Relaxed point defects in TePtO3 (Pnma)

Each is one defect in a periodic cell, named by the atoms that it adds and removes. Nearby atoms may have rearranged, and its site needn't be the most stable one. Unless it was free, the lattice is the bulk crystal's, which may come from another functional.

One interstitial Pt atom (O48Pt17Te16, charge +2), loosely relaxed in r2SCAN+rVV10:
81
Lattice="0 0 -10.6661 7.8077 6.7432 -5.333 7.8077 -6.7432 -5.333" pbc="T T T"
O 14.83 0.42 -19.633
Pt 11.677 -3.352 -18.631
Pt 11.678 -0.021 -18.63
O 11.149 1.679 -17.627
O 12.376 -0.456 -16.794
Pt 7.918 3.375 -16.066
Te 10.871 -1.689 -15.971
Te 12.073 1.738 -15.82
O 10.729 -3.764 -15.095
O 10.731 0.388 -15.094
O 10.779 2.987 -15.068
O 8.582 5.059 -15.119
O 8.29 -1.684 -14.972
O 12.022 -1.687 -14.333
O 14.899 0.391 -14.254
O 7.024 2.957 -14.298
O 6.923 -3.746 -14.19
O 6.922 0.38 -14.194
Te 8.27 -5.026 -13.492
Te 8.27 1.656 -13.493
Te 7.461 5.06 -13.392
Pt 11.637 -3.392 -13.312
Pt 11.634 0.019 -13.309
Te 7.327 -1.683 -13.165
O 8.728 3.763 -12.509
O 8.644 -2.973 -12.429
O 8.648 -0.395 -12.431
O 3.338 1.69 -12.294
O 11.18 1.704 -12.282
O 7.331 -5.098 -11.669
O 7.335 1.73 -11.669
O 12.546 -0.384 -11.559
O 4.729 -3.01 -11.513
O 4.723 -0.36 -11.511
O 4.569 3.824 -11.463
Pt 6.133 5.056 -11.162
Te 3.425 -1.691 -10.788
Te 11.266 -1.688 -10.78
Pt 7.795 -3.389 -10.652
Pt 0.112 0.001 -10.734
Pt 7.797 0.021 -10.653
Pt 7.989 3.383 -10.69
Te 4.265 1.627 -10.49
Te 12.17 1.686 -10.513
O 10.842 2.979 -9.786
O 10.876 -3.768 -9.748
O 8.275 -1.684 -9.653
O 2.973 0.381 -9.733
O 10.872 0.393 -9.746
O 8.572 5.061 -9.665
O 4.406 -1.689 -9.013
O 12.225 -1.687 -8.982
O 6.934 -3.763 -8.863
O 6.932 0.398 -8.867
O 7.099 2.988 -8.921
Te 8.293 -4.989 -8.115
Te 8.295 1.617 -8.116
Pt 3.9 -3.367 -7.975
Pt 3.902 -0.009 -7.974
Pt 11.69 3.362 -7.985
Te 7.303 -1.684 -7.873
Te 7.526 5.058 -7.865
O 0.917 -0.384 -7.175
O 8.819 3.749 -7.155
O 8.63 -2.961 -7.098
O 8.632 -0.407 -7.1
O 3.378 1.665 -6.949
O 7.301 -5.068 -6.364
O 7.301 1.699 -6.364
O 4.808 -2.992 -6.211
O 4.81 -0.384 -6.21
O 4.742 3.757 -6.231
Te 3.514 -1.687 -5.462
Pt 0.177 -0.004 -5.355
Pt 7.764 -3.373 -5.322
Pt 7.766 0.005 -5.323
Te 4.367 1.684 -5.183
O 3.043 0.389 -4.457
O 4.431 -1.687 -3.655
Pt 3.882 0.007 -2.653
O 1.012 -0.374 -1.823

One interstitial Pt atom (O48Pt17Te16, charge +3, atomic moments summing to 0.9 μB), loosely relaxed in r2SCAN+rVV10:
81
Lattice="0 0 -10.6661 7.8077 6.7432 -5.333 7.8077 -6.7432 -5.333" pbc="T T T"
O 14.837 0.358 -19.558
O 11.147 1.675 -17.666
O 12.393 -0.458 -16.841
Te 10.882 -1.688 -16.02
Pt 7.894 3.378 -16.007
Pt 7.742 -3.381 -15.946
Pt 7.742 0.01 -15.946
Te 12.076 1.745 -15.865
O 10.745 -3.754 -15.135
O 10.748 0.379 -15.136
O 10.777 2.986 -15.114
O 8.549 5.06 -15.103
O 8.251 -1.686 -14.935
O 12.08 -1.685 -14.396
O 6.895 -3.783 -14.154
O 6.892 0.413 -14.155
O 14.899 0.379 -14.222
O 7.031 3.016 -14.223
Te 8.277 -4.998 -13.454
Te 8.277 1.624 -13.456
Pt 11.664 -3.382 -13.359
Pt 11.663 0.013 -13.356
Pt 11.705 3.372 -13.352
Te 7.579 5.058 -13.294
Te 7.3 -1.685 -13.136
O 8.626 -2.979 -12.411
O 8.629 -0.393 -12.413
O 8.81 3.755 -12.447
O 3.333 1.697 -12.334
O 11.177 1.692 -12.331
O 7.35 -5.11 -11.633
O 4.729 -3.008 -11.563
O 4.72 -0.36 -11.565
O 12.562 -0.378 -11.597
O 7.356 1.739 -11.633
O 4.585 3.829 -11.508
Pt 6.154 5.058 -11.192
Te 3.435 -1.69 -10.83
Te 11.282 -1.687 -10.821
Pt 0.087 -0.003 -10.674
Pt 7.793 -3.394 -10.619
Pt 7.797 0.023 -10.619
Te 12.153 1.688 -10.553
Pt 8.014 3.381 -10.642
Te 4.265 1.621 -10.535
O 10.872 -3.755 -9.783
O 2.969 0.383 -9.779
O 10.869 0.384 -9.781
O 10.816 2.976 -9.827
O 8.264 -1.686 -9.622
O 8.586 5.059 -9.607
O 4.407 -1.687 -9.05
O 12.246 -1.686 -9.021
O 7.1 2.997 -8.888
O 6.93 -3.771 -8.835
O 6.933 0.403 -8.836
Te 8.285 -4.985 -8.07
Te 8.29 1.614 -8.067
Pt 11.68 -3.345 -8.004
Pt 3.898 -0.002 -8.019
Pt 11.682 -0.026 -8.004
Pt 11.673 3.361 -8.029
Te 7.285 -1.682 -7.849
Te 7.511 5.058 -7.836
O 8.604 -2.964 -7.055
O 0.999 -0.38 -7.112
O 8.608 -0.407 -7.054
O 8.788 3.747 -7.089
O 3.374 1.681 -7.001
O 7.289 -5.077 -6.315
O 7.289 1.707 -6.315
O 4.758 3.756 -6.269
O 4.795 -2.996 -6.249
O 4.795 -0.378 -6.249
Te 3.506 -1.687 -5.502
Pt 0.194 -0.013 -5.31
Te 4.348 1.683 -5.221
O 3.01 0.396 -4.501
O 4.412 -1.685 -3.694
Pt 3.861 0.013 -2.7
O 0.982 -0.375 -1.755

One interstitial Pt atom (O48Pt17Te16, charge +1, atomic moments summing to 0.9 μB), loosely relaxed in r2SCAN+rVV10:
81
Lattice="0 0 -10.6661 7.8077 6.7432 -5.333 7.8077 -6.7432 -5.333" pbc="T T T"
O 14.829 0.42 -19.622
Pt 11.708 3.37 -18.645
O 11.112 1.701 -17.634
O 12.276 -0.436 -16.808
Pt 7.922 3.38 -16.057
Te 10.853 -1.69 -15.981
Te 12.048 1.704 -15.828
O 10.696 -3.776 -15.057
O 10.695 0.402 -15.057
O 10.785 2.99 -15.061
O 8.591 5.059 -15.115
O 8.28 -1.684 -14.974
O 12.017 -1.686 -14.343
O 7.027 2.956 -14.288
O 6.928 -3.751 -14.186
O 6.928 0.385 -14.19
O 14.889 0.387 -14.245
Te 8.276 -5.038 -13.488
Te 8.279 1.666 -13.489
Pt 11.644 -3.39 -13.306
Pt 3.901 -0.003 -13.313
Pt 11.642 0.019 -13.305
Te 7.457 5.058 -13.341
Te 7.333 -1.683 -13.16
O 8.752 3.753 -12.498
O 8.659 -2.97 -12.437
O 8.662 -0.398 -12.438
O 3.303 1.667 -12.303
O 11.198 1.707 -12.28
O 7.338 -5.089 -11.669
O 7.346 1.723 -11.669
O 12.573 -0.389 -11.56
O 4.737 -3.012 -11.502
O 4.733 -0.36 -11.5
O 4.47 3.807 -11.48
Pt 6.142 5.055 -11.196
Te 3.435 -1.689 -10.785
Te 11.272 -1.688 -10.803
Pt 7.804 -3.382 -10.66
Pt 0.113 -0.004 -10.724
Pt 7.806 0.014 -10.66
Pt 8.019 3.362 -10.673
Te 4.241 1.663 -10.497
Te 12.184 1.681 -10.513
O 10.855 -3.779 -9.798
O 10.856 0.402 -9.796
O 10.876 2.987 -9.781
O 2.98 0.38 -9.728
O 8.293 -1.684 -9.649
O 8.596 5.062 -9.646
O 4.42 -1.687 -9.01
O 12.164 -1.688 -8.979
O 6.938 -3.764 -8.876
O 6.938 0.4 -8.877
O 7.09 2.991 -8.912
Te 8.289 -5.004 -8.124
Te 8.294 1.631 -8.125
Pt 3.915 -3.365 -7.974
Pt 11.61 -3.372 -7.987
Pt 3.917 -0.009 -7.975
Pt 11.611 -0.004 -7.985
Te 7.307 -1.684 -7.881
Te 7.53 5.058 -7.88
O 0.941 -0.375 -7.163
O 8.818 3.75 -7.152
O 8.622 -2.962 -7.1
O 8.628 -0.407 -7.101
O 3.395 1.663 -6.948
O 7.294 -5.071 -6.36
O 7.301 1.703 -6.362
O 4.829 -2.99 -6.212
O 4.829 -0.385 -6.213
O 4.769 3.761 -6.228
Te 3.532 -1.686 -5.457
Pt 7.758 -3.375 -5.322
Pt 0.206 0.017 -5.339
Pt 7.763 0.007 -5.324
Te 4.38 1.689 -5.182
O 3.077 0.378 -4.451
O 4.47 -1.688 -3.654
O 1.008 -0.376 -1.818

O in place of one Te atom (O49Pt16Te15, charge -2, atomic moments summing to 1.8 μB), loosely relaxed in r2SCAN+rVV10:
80
Lattice="0 0 -10.6661 7.8077 6.7432 -5.333 7.8077 -6.7432 -5.333" pbc="T T T"
O 14.523 0.021 -19.828
Pt 11.709 -0.012 -18.656
O 11.225 1.685 -17.648
O 12.57 -0.397 -16.871
Te 11.252 -1.689 -16.135
Pt 7.882 -3.382 -15.999
Pt 7.844 -0.008 -15.982
Pt 7.817 3.352 -15.996
Te 12.176 1.681 -15.852
O 10.821 -3.776 -15.124
O 10.842 0.383 -15.128
O 10.857 2.983 -15.122
O 8.419 -1.685 -14.956
O 8.402 5.01 -15.002
O 7.041 -3.874 -14.293
O 12.208 -1.7 -14.35
O 6.833 2.962 -14.289
O 7.001 0.378 -14.195
O 14.776 0.422 -14.154
O 7.79 -4.813 -13.683
Te 8.208 1.852 -13.466
Pt 3.952 -3.384 -13.336
Pt 11.673 -3.387 -13.336
Pt 3.947 -0.025 -13.335
Pt 11.69 -0.011 -13.34
Pt 11.714 3.368 -13.335
Te 7.283 5.321 -13.268
Te 7.512 -1.615 -13.117
O 8.579 3.73 -12.48
O 8.759 -0.289 -12.404
O 8.714 -2.883 -12.312
O 3.4 1.653 -12.317
O 11.197 1.68 -12.317
O 7.231 1.704 -11.667
O 12.539 -0.403 -11.554
O 4.744 3.754 -11.552
O 4.794 -3 -11.541
O 4.8 -0.412 -11.544
O 7.025 -5.013 -11.373
Te 3.476 -1.695 -10.809
Te 11.244 -1.72 -10.803
Pt 7.765 -6.647 -10.664
Pt 7.819 0.037 -10.651
Pt 7.796 3.386 -10.667
Pt 7.759 -3.395 -10.624
Te 12.179 1.643 -10.54
Te 4.331 1.684 -10.515
O 10.848 -3.791 -9.793
O 3.033 0.371 -9.803
O 10.855 0.392 -9.773
O 10.893 2.963 -9.78
O 8.365 5.085 -9.695
O 8.368 -1.656 -9.635
O 4.425 -1.69 -9.018
O 12.18 -1.711 -9.011
O 6.928 0.406 -8.871
O 6.943 3.011 -8.854
O 6.936 -3.739 -8.8
Te 8.294 -5.031 -8.137
Te 8.225 1.714 -8.148
Pt 3.872 -0.008 -8.007
Te 7.436 -1.683 -7.827
Te 7.491 5.131 -7.833
O 8.764 -2.964 -7.134
O 0.816 -0.351 -7.087
O 8.724 -0.375 -7.109
O 8.739 3.764 -7.098
O 3.362 1.671 -6.985
O 7.369 -5.083 -6.353
O 7.28 1.668 -6.354
O 4.782 -2.986 -6.226
O 4.746 -0.403 -6.231
O 4.75 3.757 -6.228
Te 3.464 -1.717 -5.472
Pt 7.855 6.636 -5.411
Te 4.341 1.657 -5.219
O 3.058 0.365 -4.439
O 4.466 -1.705 -3.7
Pt 3.89 3.345 -2.667
O 1.072 -0.357 -1.884

O in place of one Te atom (O49Pt16Te15, charge -4), loosely relaxed in r2SCAN+rVV10:
80
Lattice="0 0 -10.6661 7.8077 6.7432 -5.333 7.8077 -6.7432 -5.333" pbc="T T T"
O 14.658 -0.011 -19.866
Pt 11.877 0.025 -18.565
O 11.421 1.715 -17.543
O 12.679 -0.372 -16.751
Te 11.305 -1.644 -16.056
Pt 7.878 -0.033 -16.045
Pt 15.536 0.028 -16.013
Te 12.377 1.67 -15.759
O 10.901 0.382 -15.092
O 10.888 2.995 -15.125
O 8.486 4.968 -15.073
O 10.821 -3.718 -15.04
O 8.425 -1.709 -15.04
O 6.546 -3.295 -14.709
O 12.243 -1.694 -14.263
O 7.017 0.36 -14.277
O 6.913 2.935 -14.327
O 14.741 0.361 -14.165
O 5.894 -4.467 -14.149
Te 8.257 1.781 -13.506
Pt 11.688 0.002 -13.281
Pt 3.898 0.079 -13.251
Pt 11.656 3.383 -13.302
Te 7.358 5.32 -13.309
Pt 11.676 -3.369 -13.249
Pt 4.005 -3.274 -13.151
Te 7.435 -1.738 -13.21
Pt 3.947 3.389 -13.226
O 8.546 -3.131 -12.549
O 8.754 -0.439 -12.471
O 8.64 3.674 -12.506
O 11.109 1.694 -12.294
O 3.355 1.735 -12.211
O 7.286 1.638 -11.715
O 12.612 -0.482 -11.552
O 4.71 -0.352 -11.462
O 6.868 -5.095 -11.439
O 4.919 -2.939 -11.377
O 4.808 3.792 -11.447
Te 3.433 -1.787 -10.776
Pt 7.725 -3.466 -10.713
Te 11.321 -1.657 -10.708
Pt 7.872 -0.041 -10.706
Pt 7.844 3.323 -10.704
Te 12.378 1.742 -10.561
Te 4.284 1.66 -10.405
O 10.881 -3.756 -9.67
O 8.433 -1.729 -9.712
O 2.952 0.436 -9.681
O 11.095 0.459 -9.689
O 11.076 3.008 -9.651
O 8.393 5.021 -9.713
O 4.382 -1.66 -8.942
O 12.287 -1.693 -8.927
O 6.984 0.351 -8.925
O 6.958 2.949 -8.904
O 6.978 -3.781 -8.842
Te 8.33 -5.106 -8.255
Te 8.26 1.664 -8.215
Te 7.534 -1.777 -7.879
Pt 3.836 0.004 -7.923
Te 7.498 5.082 -7.872
O 8.92 -3.039 -7.24
O 8.786 -0.424 -7.16
O 8.756 3.722 -7.162
O 0.853 -0.34 -7.115
O 3.342 1.695 -6.896
O 7.438 -5.113 -6.439
O 7.315 1.637 -6.416
O 4.733 -2.935 -6.207
O 4.714 -0.394 -6.138
O 4.754 3.721 -6.13
Pt 7.885 -3.361 -5.472
Pt 7.943 6.609 -5.472
Pt 7.865 3.316 -5.386
Te 3.444 -1.706 -5.348
Te 4.333 1.682 -5.136
O 3.016 0.418 -4.375
O 4.426 -1.593 -3.57
O 1.1 -0.408 -1.973

O in place of one Te atom (O49Pt16Te15, charge -1, atomic moments summing to 0.9 μB), loosely relaxed in r2SCAN+rVV10:
80
Lattice="0 0 -10.6661 7.8077 6.7432 -5.333 7.8077 -6.7432 -5.333" pbc="T T T"
O 14.717 0.512 -19.705
O 11.224 1.691 -17.683
O 12.602 -0.377 -16.919
Te 11.293 -1.681 -16.175
Pt 7.887 -3.391 -15.997
Pt 7.818 -0.013 -15.941
Te 12.175 1.69 -15.888
Pt 7.819 3.384 -15.943
O 10.857 -3.755 -15.166
O 10.854 0.385 -15.165
O 10.853 2.994 -15.165
O 8.375 -1.709 -14.932
O 8.381 5.076 -14.935
O 6.916 -3.912 -14.356
O 12.242 -1.682 -14.382
O 6.924 0.382 -14.176
O 6.924 2.995 -14.179
O 14.76 0.402 -14.112
O 7.579 -5.054 -13.799
Pt 11.7 -3.369 -13.373
Pt 11.698 0 -13.373
Te 8.207 1.69 -13.445
Pt 11.697 3.379 -13.373
Te 7.45 -1.741 -13.123
Te 7.445 5.126 -13.131
O 8.666 -0.36 -12.416
O 3.408 1.689 -12.353
O 11.159 1.69 -12.36
O 8.659 3.737 -12.42
O 8.673 -2.963 -12.321
O 4.799 -2.985 -11.586
O 4.795 -0.394 -11.591
O 12.549 -0.387 -11.583
O 7.261 1.688 -11.635
O 4.797 3.776 -11.592
O 7.012 -5.054 -11.323
Te 3.486 -1.686 -10.843
Te 11.258 -1.694 -10.835
Pt 0.08 0.007 -10.671
Pt 7.745 -6.677 -10.605
Pt 7.746 -3.432 -10.601
Pt 7.803 -0.001 -10.626
Te 4.35 1.689 -10.553
Te 12.126 1.689 -10.578
Pt 7.803 3.377 -10.628
O 10.85 -3.76 -9.814
O 3.051 0.388 -9.833
O 10.836 0.398 -9.805
O 10.837 2.983 -9.804
O 8.351 -1.692 -9.629
O 8.354 5.068 -9.633
O 12.238 -1.68 -9.06
O 4.435 -1.683 -9.049
O 6.954 -3.765 -8.773
O 6.959 0.392 -8.833
O 6.968 2.988 -8.831
Te 8.308 -5.058 -8.123
Te 8.255 1.683 -8.085
Pt 3.891 0.003 -8.038
Pt 11.729 0.005 -8.035
Te 7.436 -1.706 -7.804
Te 7.442 5.076 -7.808
O 8.787 -2.962 -7.122
O 8.708 -0.377 -7.057
O 8.711 3.748 -7.057
O 0.863 -0.402 -6.992
O 3.38 1.689 -7.023
O 7.382 -5.062 -6.356
O 4.743 -2.977 -6.252
O 4.755 -0.388 -6.255
O 7.298 1.684 -6.293
O 4.757 3.768 -6.256
Te 3.451 -1.673 -5.501
Te 4.336 1.689 -5.252
O 3.043 0.395 -4.481
O 4.433 -1.684 -3.727
Pt 3.925 -3.368 -2.702
Pt 3.928 0.003 -2.705
Pt 3.926 3.377 -2.704
O 0.988 -0.41 -1.796

O in place of one Te atom (O49Pt16Te15, charge -3, atomic moments summing to 0.9 μB), loosely relaxed in r2SCAN+rVV10:
80
Lattice="0 0 -10.6661 7.8077 6.7432 -5.333 7.8077 -6.7432 -5.333" pbc="T T T"
O 14.736 0.01 -19.803
Pt 11.841 0.031 -18.565
O 11.313 1.717 -17.552
O 12.625 -0.364 -16.741
Te 11.298 -1.689 -16.067
Te 12.194 1.673 -15.736
O 10.831 -3.724 -15.05
O 10.825 0.401 -15.065
O 10.827 2.987 -15.096
O 8.481 4.945 -15.073
O 8.413 -1.702 -15.035
O 6.566 -3.306 -14.662
O 12.231 -1.684 -14.271
O 6.991 0.355 -14.287
O 6.904 2.933 -14.331
O 14.801 0.378 -14.203
O 5.895 -4.469 -14.109
Te 8.246 1.76 -13.517
Pt 11.681 -3.367 -13.254
Pt 11.686 0.013 -13.278
Pt 3.906 0.078 -13.261
Pt 11.664 3.379 -13.296
Te 7.365 5.258 -13.31
Pt 3.97 -3.274 -13.156
Te 7.426 -1.712 -13.216
Pt 3.954 3.398 -13.233
O 8.591 -3.065 -12.522
O 8.744 -0.406 -12.487
O 8.644 3.663 -12.523
O 11.119 1.698 -12.278
O 3.371 1.737 -12.219
O 7.276 1.641 -11.721
O 12.624 -0.473 -11.563
O 4.726 -0.348 -11.471
O 4.82 3.79 -11.451
O 7.038 -5.098 -11.419
O 4.867 -2.941 -11.373
Te 3.436 -1.731 -10.779
Pt 7.786 -6.702 -10.706
Pt 7.784 -3.472 -10.721
Te 11.334 -1.655 -10.713
Pt 7.859 -0.037 -10.717
Pt 7.835 3.325 -10.721
Te 12.378 1.74 -10.547
Te 4.305 1.664 -10.412
O 10.891 -3.745 -9.677
O 8.412 -1.731 -9.73
O 2.974 0.43 -9.693
O 11.086 0.46 -9.699
O 11.072 3.012 -9.667
O 8.369 5.03 -9.737
O 7.031 -3.793 -8.862
O 4.386 -1.665 -8.947
O 12.3 -1.678 -8.928
O 6.974 0.345 -8.933
O 6.955 2.954 -8.92
Te 8.369 -5.101 -8.192
Te 8.249 1.661 -8.222
Te 7.522 -1.777 -7.878
Pt 3.853 0.006 -7.928
Te 7.487 5.076 -7.879
O 8.908 -3.041 -7.222
O 8.776 -0.43 -7.165
O 8.74 3.719 -7.172
O 0.892 -0.426 -7.074
O 3.351 1.696 -6.903
O 7.445 -5.118 -6.418
O 7.296 1.631 -6.431
O 4.757 -2.936 -6.214
O 4.73 -0.389 -6.142
O 4.763 3.727 -6.139
Pt 7.879 -3.36 -5.451
Te 3.465 -1.707 -5.356
Pt 7.861 -0.035 -5.388
Pt 7.85 3.304 -5.397
Pt 7.949 6.596 -5.45
Te 4.343 1.684 -5.144
O 3.023 0.422 -4.381
O 4.435 -1.6 -3.571
O 1.084 -0.416 -1.956

O in place of one Pt atom (O49Pt15Te16, charge -2), loosely relaxed in r2SCAN+rVV10:
80
Lattice="0 0 -10.6661 7.8077 6.7432 -5.333 7.8077 -6.7432 -5.333" pbc="T T T"
O 14.885 0.299 -19.657
Pt 11.667 -0.048 -18.538
Pt 11.702 3.328 -18.55
O 11.165 1.649 -17.524
O 12.55 -0.442 -16.774
Te 11.31 -1.765 -15.958
Te 12.203 1.665 -15.77
O 8.798 -4.378 -15.621
O 8.047 -1.768 -15.187
O 10.917 0.376 -14.97
O 8.579 4.887 -15.014
O 11.088 -3.77 -14.91
O 10.927 2.957 -14.865
O 14.631 0.375 -14.407
O 6.883 2.902 -14.425
O 6.707 -3.856 -14.306
O 6.905 0.349 -14.339
O 12.327 -1.685 -14.199
Te 8.285 -5.048 -13.772
Te 8.212 1.759 -13.604
Te 7.486 5.204 -13.463
Te 7.301 -1.667 -13.296
Pt 3.873 -0.056 -13.215
Pt 11.79 -0.004 -13.196
Pt 3.864 3.328 -13.211
O 8.625 -2.999 -12.712
O 8.684 -0.433 -12.628
O 8.62 3.611 -12.56
O 3.375 1.64 -12.194
O 11.332 1.682 -12.161
O 7.229 -5.089 -11.824
O 7.219 1.646 -11.821
O 4.778 3.725 -11.469
O 4.67 -3.024 -11.406
O 4.689 -0.464 -11.421
O 12.586 -0.446 -11.386
Pt 7.805 -3.419 -10.884
Pt 7.813 -0.022 -10.859
Pt 7.774 3.316 -10.775
Pt 7.811 6.728 -10.809
Te 11.262 -1.775 -10.692
Te 3.358 -1.739 -10.624
Te 4.407 1.591 -10.457
Te 12.231 1.516 -10.363
O 8.343 -1.708 -9.835
O 8.309 5.018 -9.764
O 10.815 -3.824 -9.667
O 10.815 0.338 -9.67
O 10.966 2.934 -9.725
O 3.051 0.392 -9.645
O 6.895 -3.738 -9.141
O 6.922 0.403 -9.108
O 6.903 2.968 -8.965
O 4.418 -1.672 -8.894
O 12.168 -1.73 -8.885
Te 8.21 1.679 -8.277
Te 8.022 -5.159 -8.094
Te 7.258 -1.686 -8.144
Pt 3.941 0.021 -7.87
Te 7.433 5.086 -7.92
Pt 4.056 -3.364 -7.81
Pt 4.061 3.372 -7.803
O 8.537 -0.396 -7.299
O 8.363 -2.937 -7.161
O 1.01 -0.545 -7.15
O 8.747 3.769 -7.242
O 3.474 1.696 -6.835
O 6.74 -4.978 -6.651
O 7.249 1.697 -6.493
O 4.814 -0.397 -6.101
O 5.038 -2.95 -6.036
O 4.849 3.738 -5.976
Pt 7.265 -3.392 -5.517
Pt 7.698 -0.028 -5.492
Pt 7.877 3.345 -5.451
Te 3.552 -1.755 -5.373
Te 4.368 1.636 -5.021
O 3.046 0.31 -4.359
O 4.439 -1.726 -3.548
O 0.791 -0.315 -1.952

O in place of one Pt atom (O49Pt15Te16, charge -4), loosely relaxed in r2SCAN+rVV10:
80
Lattice="0 0 -10.6661 7.8077 6.7432 -5.333 7.8077 -6.7432 -5.333" pbc="T T T"
O 14.587 0.245 -19.487
Pt 11.726 -0.033 -18.578
Pt 11.721 3.345 -18.572
O 11.276 1.655 -17.55
O 12.629 -0.425 -16.819
Pt 15.514 0.024 -16.071
Te 11.3 -1.658 -16.022
Te 12.332 1.707 -15.815
O 8.758 -5.335 -15.677
O 8.407 -1.646 -15.122
O 10.937 -3.783 -14.993
O 10.979 0.343 -15.035
O 10.911 2.942 -15.049
O 8.455 4.917 -14.952
O 6.889 -3.716 -14.466
O 6.846 2.885 -14.372
O 6.922 0.347 -14.305
O 14.579 0.402 -14.312
O 12.295 -1.721 -14.245
Te 8.206 -5.21 -13.951
Te 8.186 1.72 -13.556
Te 7.372 5.148 -13.381
Te 7.438 -1.753 -13.301
Pt 3.88 3.342 -13.253
Pt 3.865 -0.028 -13.241
Pt 11.769 -0.041 -13.229
Pt 11.709 3.319 -13.243
O 8.747 -2.949 -12.596
O 8.684 -0.363 -12.548
O 8.591 3.624 -12.505
O 11.217 1.633 -12.22
O 3.38 1.66 -12.224
O 7.175 1.655 -11.768
O 7.003 -5.046 -11.627
O 4.765 -2.989 -11.458
O 4.74 -0.435 -11.48
O 4.756 3.745 -11.486
O 12.608 -0.421 -11.427
Pt 7.798 -3.381 -10.819
Pt 7.798 -0.008 -10.78
Te 3.424 -1.707 -10.669
Te 11.256 -1.701 -10.729
Pt 7.741 3.327 -10.727
Te 4.381 1.673 -10.472
Te 12.21 1.657 -10.451
O 8.415 -1.668 -9.799
O 10.811 -3.786 -9.704
O 10.872 0.369 -9.698
O 10.861 2.936 -9.682
O 8.276 5.027 -9.726
O 3.184 0.329 -9.633
O 6.949 -3.703 -9.054
O 6.867 0.417 -9.036
O 4.434 -1.743 -8.904
O 12.189 -1.723 -8.935
O 6.893 2.991 -8.907
Te 8.177 1.63 -8.244
Te 8.067 -5.193 -8.051
Te 7.37 -1.794 -7.982
Pt 3.979 -0.056 -7.854
Pt 3.975 3.336 -7.885
Te 7.412 5.048 -7.871
O 8.787 -2.891 -7.291
O 8.601 -0.324 -7.244
O 8.736 3.78 -7.169
O 0.87 -0.517 -7.123
O 3.45 1.646 -6.881
O 6.839 -4.735 -6.676
O 7.208 1.702 -6.457
O 4.706 -3.011 -6.111
O 4.781 3.742 -6.077
O 4.756 -0.454 -6.034
Pt 7.716 -3.221 -5.597
Te 3.398 -1.728 -5.368
Pt 7.798 0.035 -5.426
Pt 7.818 3.356 -5.402
Te 4.328 1.654 -5.061
O 2.987 0.376 -4.353
O 4.365 -1.709 -3.593
O 0.789 -0.347 -1.948

O in place of one Pt atom (O49Pt15Te16, charge -3, atomic moments summing to 0.9 μB), loosely relaxed in r2SCAN+rVV10:
80
Lattice="0 0 -10.6661 7.8077 6.7432 -5.333 7.8077 -6.7432 -5.333" pbc="T T T"
O 14.747 0.251 -19.557
Pt 11.711 -0.02 -18.572
Pt 11.689 3.351 -18.568
O 11.205 1.662 -17.547
O 12.6 -0.406 -16.803
Pt 15.57 -0.002 -16.092
Te 11.328 -1.709 -16.014
Te 12.223 1.689 -15.793
O 8.805 -4.957 -15.667
O 8.348 -1.709 -15.119
O 11.008 -3.739 -14.973
O 10.927 0.371 -15.015
O 10.87 2.95 -15.024
O 8.496 4.88 -14.979
O 6.885 -3.785 -14.383
O 6.857 2.868 -14.376
O 6.944 0.313 -14.31
O 14.602 0.39 -14.346
O 12.325 -1.682 -14.238
Te 8.278 -5.169 -13.839
Te 8.199 1.724 -13.555
Te 7.422 5.155 -13.407
Te 7.425 -1.74 -13.285
Pt 3.865 -0.017 -13.236
Pt 11.763 -0.013 -13.224
Pt 11.694 3.344 -13.229
Pt 3.901 3.359 -13.244
O 8.746 -3 -12.648
O 8.706 -0.41 -12.549
O 8.584 3.598 -12.508
O 3.39 1.679 -12.22
O 11.206 1.654 -12.211
O 7.188 1.627 -11.779
O 7.178 -5.07 -11.738
O 4.713 -0.425 -11.456
O 4.802 3.757 -11.489
O 4.721 -2.981 -11.448
O 12.606 -0.399 -11.427
Pt 7.839 -3.403 -10.856
Pt 7.805 -0.03 -10.793
Te 3.388 -1.709 -10.68
Te 11.284 -1.711 -10.723
Pt 7.74 3.296 -10.724
Te 4.385 1.645 -10.463
Te 12.191 1.653 -10.437
O 8.401 -1.691 -9.802
O 10.833 -3.776 -9.692
O 3.097 0.379 -9.653
O 10.858 0.372 -9.694
O 10.849 2.947 -9.688
O 8.261 5.006 -9.723
O 6.963 -3.717 -9.098
O 6.878 0.37 -9.047
O 4.379 -1.711 -8.909
O 12.212 -1.701 -8.923
O 6.862 2.951 -8.918
Te 8.166 1.636 -8.25
Te 8.058 -5.189 -8.069
Te 7.359 -1.779 -8.054
Pt 3.927 -0.016 -7.875
Pt 4.015 3.379 -7.86
Te 7.404 5.061 -7.873
O 8.59 -0.368 -7.268
O 8.681 -2.92 -7.231
O 8.716 3.763 -7.189
O 0.938 -0.568 -7.111
O 3.456 1.689 -6.876
O 6.812 -4.793 -6.666
O 7.212 1.663 -6.456
O 4.716 -2.985 -6.108
O 4.724 -0.429 -6.068
O 4.828 3.759 -6.048
Pt 7.62 -3.29 -5.543
Te 3.39 -1.724 -5.364
Pt 7.777 -0.026 -5.447
Pt 7.835 3.32 -5.408
Te 4.338 1.647 -5.058
O 2.99 0.383 -4.346
O 4.36 -1.704 -3.586
O 0.766 -0.335 -1.913
